Relaxed surfaces of ZrVCu4 (F-43m)

Miller indices refer to the conventional cell with roughly a = 7.0 Å. A slab's termination, or an adsorbate's site, needn't be the most stable one. Unless it was free, the lattice is the bulk crystal's, which may come from another functional.

A (111) slab (12 Cu, 3 V and 3 Zr atoms, net moment 12.6 μB), relaxed in r2SCAN with the first 6 atoms held:
18
Lattice="4.9112 0 0 -2.4556 4.2532 0 0 0 25.5234" pbc="T T F"
Cu 2.456 0.008 11.51
Cu 1.235 2.123 11.51
Cu 3.677 2.123 11.51
V 0 0 13.011
Cu 2.456 1.418 13.504
Zr 0 2.835 14.013
Cu 0 1.395 7.598
Cu -1.248 3.556 7.598
Cu 1.248 3.556 7.598
V 2.456 1.418 8.93
Cu 0 2.835 9.515
Zr 0 0 10.037
Cu 1.221 0.705 15.532
Cu 3.69 0.705 15.532
Cu 2.456 2.843 15.532
V 0 2.835 16.995
Cu 0 0 17.573
Zr 2.456 1.418 17.88

A (311) slab (20 Cu, 5 V and 5 Zr atoms, net moment 20 μB), relaxed in r2SCAN with the first 11 atoms held:
30
Lattice="4.9112 0 0 -2.4556 8.1442 0 0 0 24.6868" pbc="T T F"
Cu 1.235 2.589 10.647
Cu 3.677 2.589 10.647
Cu 0 6.659 10.635
V 2.456 5.183 10.904
Cu 2.456 0.748 11.688
Zr 0 4.442 12.475
Cu 2.456 2.957 12.73
Cu -1.235 7.032 12.741
Cu 1.235 7.032 12.741
V 0 1.481 12.999
Cu 2.456 5.191 13.782
Cu 0 0.029 7.687
Cu 0 2.225 8.528
Zr 2.456 3.684 8.466
Cu -1.241 6.296 8.598
Cu 1.241 6.296 8.598
V 2.456 0.753 8.808
Cu 0 4.449 9.557
Zr 0 0.019 10.373
Zr 2.456 0.753 14.527
Cu 1.22 3.322 14.828
Cu 3.691 3.322 14.828
Cu 2.456 7.396 14.813
V 0 5.913 15.137
Cu 0 1.498 15.937
Zr 2.456 5.142 16.559
Cu -1.186 7.739 16.832
Cu 1.186 7.739 16.832
Cu 0 3.795 16.882
V 2.456 2.186 17.032

A (110) slab (20 Cu, 5 V and 5 Zr atoms, net moment 20.7 μB), relaxed in r2SCAN with the first 12 atoms held:
30
Lattice="4.9112 0 0 0 6.9454 0 0 0 26.0568" pbc="T T F"
Zr 0 0 11.19
V 2.456 1.736 11.19
Cu 1.221 4.336 11.19
Cu 3.69 4.336 11.19
Cu 0 2.609 12.411
Cu 2.456 6.082 12.425
Cu 1.235 0.863 13.646
Cu 3.677 0.863 13.646
Zr 2.456 3.473 13.646
V 0 5.209 13.646
Cu 0 2.609 14.88
Cu 2.456 6.082 14.867
Cu 0 2.824 7.601
Cu 2.456 5.925 7.574
Cu 1.227 0.871 8.7
Cu 3.684 0.871 8.7
V 0 5.266 8.732
Zr 2.456 3.492 8.843
Cu 0 2.594 9.975
Cu 2.456 6.104 9.952
Zr 0 6.94 16.045
V 2.456 1.752 16.114
Cu 1.22 4.329 16.079
Cu 3.691 4.329 16.079
Cu 0 2.661 17.409
Cu 2.456 6.007 17.403
Cu 1.223 0.831 18.411
Cu 3.688 0.831 18.411
Zr 2.456 3.456 18.38
V 0 5.272 18.4

A (100) slab (24 Cu, 6 V and 6 Zr atoms, net moment 24.5 μB), relaxed in r2SCAN:
36
Lattice="6.9454 0 0 0 6.9454 0 0 0 25.4182" pbc="T T F"
V 5.209 1.736 7.72
Cu 2.648 0.957 8.425
Cu 0.825 2.516 8.425
Cu 5.987 4.297 8.425
Cu 4.432 6.121 8.425
Zr 3.464 3.48 9.308
Zr 0.009 6.939 9.308
Cu 4.339 0.866 10.14
Cu 6.079 2.607 10.14
Cu 0.868 4.341 10.06
Cu 2.605 6.077 10.06
V 1.736 1.736 10.957
V 5.209 5.209 10.956
Cu 2.605 4.335 11.834
Cu 0.868 6.083 11.834
Cu 6.09 0.86 11.856
Cu 4.328 2.612 11.856
Zr 3.466 0 12.709
Zr 0.007 3.473 12.709
Cu 0.868 0.863 13.585
Cu 2.605 2.61 13.585
Cu 4.328 4.333 13.562
Cu 6.09 6.085 13.562
V 5.209 1.736 14.462
V 1.736 5.209 14.461
Cu 6.079 4.338 15.278
Cu 4.339 6.08 15.278
Cu 2.605 0.868 15.358
Cu 0.868 2.604 15.358
Zr 0.009 0.007 16.11
Zr 3.464 3.466 16.11
Cu 4.432 0.825 16.993
Cu 5.987 2.648 16.993
Cu 0.825 4.429 16.993
Cu 2.648 5.989 16.993
V 5.209 5.209 17.698

A (211) slab (32 Cu, 8 V and 8 Zr atoms, net moment 32.6 μB), relaxed in r2SCAN with the first 18 atoms held:
48
Lattice="4.9112 0 0 0 12.0298 0 0 0 25.6291" pbc="T T F"
Zr 0 0 11.04
Cu 0 4.519 11.04
V 0 9.022 11.04
Cu 2.456 10.523 11.033
Cu 1.235 2.503 11.753
Cu 3.677 2.503 11.753
Cu 2.456 0.509 12.458
V 2.456 5.012 12.458
Cu 0 6.513 12.45
Zr 2.456 8.02 12.458
Cu 1.221 10.523 13.171
Cu 3.69 10.523 13.171
V 0 1.002 13.876
Cu 2.456 2.503 13.868
Zr 0 4.01 13.876
Cu 0 8.529 13.876
Cu 1.235 6.513 14.589
Cu 3.677 6.513 14.589
Cu 1.262 2.66 7.616
Cu 3.65 2.66 7.616
Cu 2.456 6.434 8.205
Cu 0 0.534 8.285
V 0 5.005 8.285
Zr 0 7.974 8.379
Cu 1.207 10.545 8.955
Cu 3.704 10.545 8.955
V 2.456 1.007 9.514
Cu 0 2.513 9.637
Cu 2.456 8.544 9.564
Zr 2.456 4.051 9.688
Cu 1.222 6.529 10.345
Cu 3.689 6.529 10.345
Zr 2.456 0.024 15.254
Cu 2.456 4.525 15.285
V 2.456 9.016 15.343
Cu 0 10.529 15.285
Cu 1.225 2.5 15.985
Cu 3.686 2.5 15.985
Zr 0 7.958 16.64
V 0 4.974 16.667
Cu 0 0.533 16.763
Cu 2.456 6.446 16.787
Cu 1.248 10.558 17.375
Cu 3.663 10.558 17.375
Cu 2.456 8.539 17.893
V 2.456 1.032 17.968
Zr 2.456 4.001 17.962
Cu 0 2.673 18.083
